Relaxed structures from a DFT study of a single Cu adatom at a close-packed step, with Ta in every second site of its edge, of Cu(100)

They can include metastable forms and reference structures, such as a clean host or a free molecule. Learned potentials proposed many of the starting structures, and made any amorphous part.

A clean slab (Cu78Ta2), relaxed in r2SCAN+rVV10 with the first 40 atoms held:
80
Lattice="10.0709 0 0 1.2589 11.4688 0 0 0 22.9" pbc="T T F"
Cu 1.259 7.6 2
Cu 3.777 7.6 2
Cu 6.294 7.6 2
Cu 8.812 7.6 2
Cu 1.259 10.087 2.391
Cu 3.777 10.087 2.391
Cu 6.294 10.087 2.391
Cu 8.812 10.087 2.391
Cu 2.518 1.105 2.782
Cu 5.035 1.105 2.782
Cu 7.553 1.105 2.782
Cu 10.071 1.105 2.782
Cu 2.518 3.593 3.172
Cu 5.035 3.593 3.172
Cu 7.553 3.593 3.172
Cu 10.071 3.593 3.172
Cu 2.518 6.08 3.563
Cu 5.035 6.08 3.563
Cu 7.553 6.08 3.563
Cu 10.071 6.08 3.563
Cu 2.518 8.567 3.954
Cu 5.035 8.567 3.954
Cu 7.553 8.567 3.954
Cu 10.071 8.567 3.954
Cu 2.518 11.054 4.345
Cu 5.035 11.054 4.345
Cu 7.553 11.054 4.345
Cu 10.071 11.054 4.345
Cu 1.259 2.073 4.736
Cu 3.777 2.073 4.736
Cu 6.294 2.073 4.736
Cu 8.812 2.073 4.736
Cu 1.259 4.56 5.127
Cu 3.777 4.56 5.127
Cu 6.294 4.56 5.127
Cu 8.812 4.56 5.127
Cu 1.259 7.047 5.517
Cu 3.777 7.047 5.517
Cu 6.294 7.047 5.517
Cu 8.812 7.047 5.517
Cu 1.262 9.545 5.924
Cu 3.777 9.548 5.928
Cu 6.297 9.545 5.924
Cu 8.812 9.548 5.927
Cu 2.517 0.542 6.318
Cu 5.038 0.547 6.313
Cu 7.552 0.542 6.318
Cu 10.073 0.547 6.313
Cu 2.516 3.025 6.707
Cu 5.037 3.023 6.707
Cu 7.551 3.025 6.707
Cu 10.073 3.023 6.707
Cu 2.507 5.508 7.085
Cu 5.045 5.506 7.088
Cu 7.542 5.508 7.084
Cu 10.08 5.506 7.088
Cu 5.035 7.995 7.449
Cu 10.07 7.995 7.45
Cu 2.523 7.996 7.452
Cu 7.559 7.996 7.452
Cu 5.028 10.535 7.942
Cu 10.064 10.535 7.942
Cu 2.53 10.555 7.954
Cu 7.566 10.554 7.954
Cu 1.26 1.544 8.246
Cu 3.779 1.499 8.237
Cu 6.295 1.543 8.246
Cu 8.815 1.499 8.237
Cu 3.774 3.943 8.608
Cu 8.81 3.943 8.608
Cu 1.259 4.034 8.625
Cu 6.294 4.033 8.625
Cu 3.774 6.368 8.985
Cu 8.809 6.368 8.985
Cu 1.256 6.553 9.06
Cu 6.292 6.552 9.06
Cu 1.265 9.022 9.347
Cu 6.3 9.021 9.346
Ta 3.782 8.845 9.501
Ta 8.818 8.845 9.501

A clean slab (Cu78Ta2), relaxed in PBEsol with the first 40 atoms held:
80
Lattice="10.08 0 0 1.26 11.4791 0 0 0 22.9206" pbc="T T F"
Cu 1.26 7.607 2.002
Cu 3.78 7.607 2.002
Cu 6.3 7.607 2.002
Cu 8.82 7.607 2.002
Cu 1.26 10.096 2.393
Cu 3.78 10.096 2.393
Cu 6.3 10.096 2.393
Cu 8.82 10.096 2.393
Cu 2.52 1.106 2.784
Cu 5.04 1.106 2.784
Cu 7.56 1.106 2.784
Cu 10.08 1.106 2.784
Cu 2.52 3.596 3.175
Cu 5.04 3.596 3.175
Cu 7.56 3.596 3.175
Cu 10.08 3.596 3.175
Cu 2.52 6.085 3.566
Cu 5.04 6.085 3.566
Cu 7.56 6.085 3.566
Cu 10.08 6.085 3.566
Cu 2.52 8.575 3.958
Cu 5.04 8.575 3.958
Cu 7.56 8.575 3.958
Cu 10.08 8.575 3.958
Cu 2.52 11.064 4.349
Cu 5.04 11.064 4.349
Cu 7.56 11.064 4.349
Cu 10.08 11.064 4.349
Cu 1.26 2.075 4.74
Cu 3.78 2.075 4.74
Cu 6.3 2.075 4.74
Cu 8.82 2.075 4.74
Cu 1.26 4.564 5.131
Cu 3.78 4.564 5.131
Cu 6.3 4.564 5.131
Cu 8.82 4.564 5.131
Cu 1.26 7.053 5.522
Cu 3.78 7.053 5.522
Cu 6.3 7.053 5.522
Cu 8.82 7.053 5.522
Cu 1.262 9.555 5.929
Cu 3.78 9.559 5.931
Cu 6.302 9.555 5.929
Cu 8.82 9.559 5.931
Cu 2.519 0.542 6.323
Cu 5.042 0.548 6.316
Cu 7.559 0.542 6.323
Cu 10.082 0.548 6.316
Cu 2.518 3.031 6.71
Cu 5.042 3.028 6.71
Cu 7.558 3.031 6.71
Cu 10.081 3.028 6.71
Cu 2.509 5.514 7.088
Cu 5.05 5.513 7.091
Cu 7.549 5.514 7.088
Cu 10.089 5.513 7.091
Cu 5.037 8.004 7.45
Cu 10.077 8.004 7.45
Cu 2.526 8.005 7.452
Cu 7.566 8.005 7.452
Cu 5.032 10.55 7.952
Cu 10.072 10.55 7.952
Cu 2.531 10.568 7.963
Cu 7.571 10.568 7.963
Cu 1.261 1.548 8.243
Cu 3.782 1.507 8.234
Cu 6.301 1.548 8.243
Cu 8.822 1.507 8.234
Cu 1.26 4.038 8.625
Cu 3.777 3.957 8.608
Cu 6.3 4.038 8.625
Cu 8.817 3.957 8.608
Cu 3.778 6.386 8.986
Cu 8.818 6.386 8.986
Cu 1.258 6.555 9.057
Cu 6.298 6.555 9.057
Cu 1.264 9.02 9.338
Cu 6.304 9.02 9.338
Ta 3.783 8.862 9.485
Ta 8.823 8.862 9.485

A clean slab (Cu78Ta2), relaxed in RPBE with the first 40 atoms held:
80
Lattice="10.3891 0 0 1.2986 11.8312 0 0 0 23.6236" pbc="T T F"
Cu 1.299 7.84 2.063
Cu 3.896 7.84 2.063
Cu 6.493 7.84 2.063
Cu 9.091 7.84 2.063
Cu 1.299 10.406 2.466
Cu 3.896 10.406 2.466
Cu 6.493 10.406 2.466
Cu 9.091 10.406 2.466
Cu 2.597 1.14 2.87
Cu 5.194 1.14 2.87
Cu 7.792 1.14 2.87
Cu 10.389 1.14 2.87
Cu 2.597 3.706 3.273
Cu 5.194 3.706 3.273
Cu 7.792 3.706 3.273
Cu 10.389 3.706 3.273
Cu 2.597 6.272 3.676
Cu 5.194 6.272 3.676
Cu 7.792 6.272 3.676
Cu 10.389 6.272 3.676
Cu 2.597 8.838 4.079
Cu 5.194 8.838 4.079
Cu 7.792 8.838 4.079
Cu 10.389 8.838 4.079
Cu 2.597 11.403 4.482
Cu 5.194 11.403 4.482
Cu 7.792 11.403 4.482
Cu 10.389 11.403 4.482
Cu 1.299 2.138 4.886
Cu 3.896 2.138 4.886
Cu 6.493 2.138 4.886
Cu 9.091 2.138 4.886
Cu 1.299 4.704 5.289
Cu 3.896 4.704 5.289
Cu 6.493 4.704 5.289
Cu 9.091 4.704 5.289
Cu 1.299 7.27 5.692
Cu 3.896 7.27 5.692
Cu 6.493 7.27 5.692
Cu 9.091 7.27 5.692
Cu 1.301 9.848 6.105
Cu 6.496 9.848 6.105
Cu 3.896 9.85 6.111
Cu 9.09 9.85 6.111
Cu 2.596 0.555 6.517
Cu 5.197 0.56 6.512
Cu 7.791 0.555 6.517
Cu 10.392 0.56 6.512
Cu 2.594 3.124 6.916
Cu 5.197 3.121 6.915
Cu 7.789 3.124 6.916
Cu 10.392 3.121 6.915
Cu 2.585 5.684 7.308
Cu 5.204 5.683 7.311
Cu 7.779 5.684 7.308
Cu 10.399 5.683 7.311
Cu 2.601 8.252 7.678
Cu 5.193 8.251 7.675
Cu 7.796 8.252 7.678
Cu 10.388 8.251 7.675
Cu 2.614 10.887 8.213
Cu 5.184 10.868 8.2
Cu 7.809 10.887 8.213
Cu 10.378 10.868 8.2
Cu 1.298 1.597 8.489
Cu 3.899 1.553 8.478
Cu 6.493 1.597 8.489
Cu 9.093 1.553 8.478
Cu 3.893 4.078 8.868
Cu 9.087 4.078 8.868
Cu 1.299 4.168 8.889
Cu 6.493 4.168 8.889
Cu 3.892 6.586 9.265
Cu 9.087 6.586 9.265
Cu 1.294 6.778 9.344
Cu 6.489 6.778 9.344
Cu 1.304 9.316 9.644
Cu 6.498 9.316 9.644
Ta 3.901 9.121 9.729
Ta 9.096 9.121 9.729
